Relaxed crystal structures

Tm2CdIn5 (Pbam), relaxed in r2SCAN:
{"group": "Pbam", "cell": {"a": 6.414, "b": 12.823, "c": 4.567}, "sites": [["Tm", "4g", 0.2409, 0.3721, 0], ["Cd", "2b", 0, 0, 0.5], ["In", "2d", 0, 0.5, 0.5], ["In", "4g", 0.2397, 0.1212, 0], ["In", "4h", 0.0065, 0.753, 0.5]]}

LaNi2In2 (P4/nmm), relaxed in r2SCAN:
{"group": "P4/nmm", "origin": 2, "cell": {"a": 4.533, "c": 10.002}, "sites": [["La", "2c", 0.25, 0.25, 0.7355], ["In", "2a", 0.75, 0.25, 0], ["Ni", "2b", 0.75, 0.25, 0.5], ["Ni", "2c", 0.25, 0.25, 0.1295], ["In", "2c", 0.25, 0.25, 0.381]]}

Tm2CdIn5 (P4/mmm), relaxed in r2SCAN:
{"group": "P4/mmm", "cell": {"a": 4.57, "c": 9.002}, "sites": [["Tm", "1a", 0, 0, 0], ["Tm", "1b", 0, 0, 0.5], ["Cd", "1c", 0.5, 0.5, 0], ["In", "1d", 0.5, 0.5, 0.5], ["In", "4i", 0, 0.5, 0.2454]]}
